Orthorhombic Na2TlPO4 from first principles

This crystal was built from K2TlPO4 (Imm2; itself a constructed crystal) by replacing K by Na.

How was it computed?
The geometry is from r2SCAN (our DFT code, 500 eV cutoff) under symmetry constraints. Single-point runs followed with G0W0@r2SCAN (VASP).

Computing times, on virtual CPUs of a shared AMD EPYC server
Method | k-points | One run
r2SCAN (our DFT code) | 6×6×6 | 42 s on 1 CPU
mTASK (VASP) | 6×6×6 | not given
DD-r2SCANH (VASP) | 4×4×4 | not given
HSE06 (our DFT code) | 4×4×4 | 44 s on 1 CPU
G0W0@r2SCAN (VASP) | 4×4×4 | not given
evGW@r2SCAN (VASP) | 2×2×2 | not given
G0W0+BSE (VASP) | 6×6×6 | not given
One run is the wall time to compute the 8-atom cell from scratch, at fixed geometry with those k-points, plus any analysis of its bands, orbitals and charges, which differs between methods. One run of DD-r2SCANH (VASP) leaves out the run for its permittivity. The time of a method with +BSE in its name includes its semilocal bands and screening, but not the run whose gap it borrows.

A machine-learned potential finds that this structure, once disturbed, distorts and gains at least 56 meV per atom. The G0W0@r2SCAN gap is rough, as its basis and k-mesh aren't fully converged. Spin-orbit coupling is left out of the properties listed below, though the crystal holds Tl. The formation energy's elemental references include orthorhombic P.

Where are the atoms?
{"space_group": "Imm2 (No. 44)", "abc_angstrom": [5.391, 7.753, 5.66], "angles": [90, 90, 90], "sites": [["O", "4c", 0.2655, 0, 0.8044], ["O", "4d", 0, 0.3359, 0.6161], ["P", "2b", 0, 0.5, 0.4619], ["Na", "4d", 0, 0.218, 0.9747], ["Tl", "2a", 0, 0, 0.459]]}

What does the calculation predict?
Band gap (eV): r2SCAN gives 3.91, G0W0@r2SCAN gives 5.48
Formation energy (eV/atom): r2SCAN gives −2.063
Volume per atom (Å³): r2SCAN gives 14.78
Harmonic-mean electron mass (m_e): r2SCAN gives 0.713

In r2SCAN the gap is direct; the valence edge is mainly O p; the conduction edge is mainly Tl p. evGW@r2SCAN tends to overestimate gaps. The self-consistent evGW@r2SCAN in the program VASP gives a band gap of 6.09 eV. The machine-learned potential MACE-MPA-0 disagrees on the volume per atom, giving 15.95 Å³. Excitons were added by the Bethe-Salpeter equation (G0W0+BSE, in VASP), on PBEsol bands moved rigidly to the gap of G0W0@r2SCAN. In tests, such excitons' binding energies lay up to 35% above those of published calculations. The ions are held still. In a polar crystal their screening weakens the real binding, at times severalfold if it is well under 1 eV. The equation's k-mesh and limited bands can put its refractive index 5% off, or 10% near the absorption edge. Too narrow a borrowed gap puts the excitons too low by as much, and an index too high. In G0W0+BSE, the lowest direct exciton's binding energy is 0.66 eV, the lowest bright exciton's energy is 4.82 eV and the mean refractive index at 589 nm is 1.90. The binding energy counts from the smallest direct gap, and that exciton is bright. The cohesive energies that follow leave out zero-point motion and spin-orbit coupling. Auxiliary-field quantum Monte Carlo (AFQMC, in our DFT code with VASP) gives a cohesive energy of 4.45 ± 0.09 eV/atom at the r2SCAN geometry, while PBEsol gives 4.67, r2SCAN gives 4.39, Hartree-Fock gives 2.70 and the RPA on Hartree-Fock's orbitals gives 4.09.

What is known of its stability?
At 0 K, r2SCAN finds it unstable, with imaginary vibration at the zone centre (down to 110i cm⁻¹).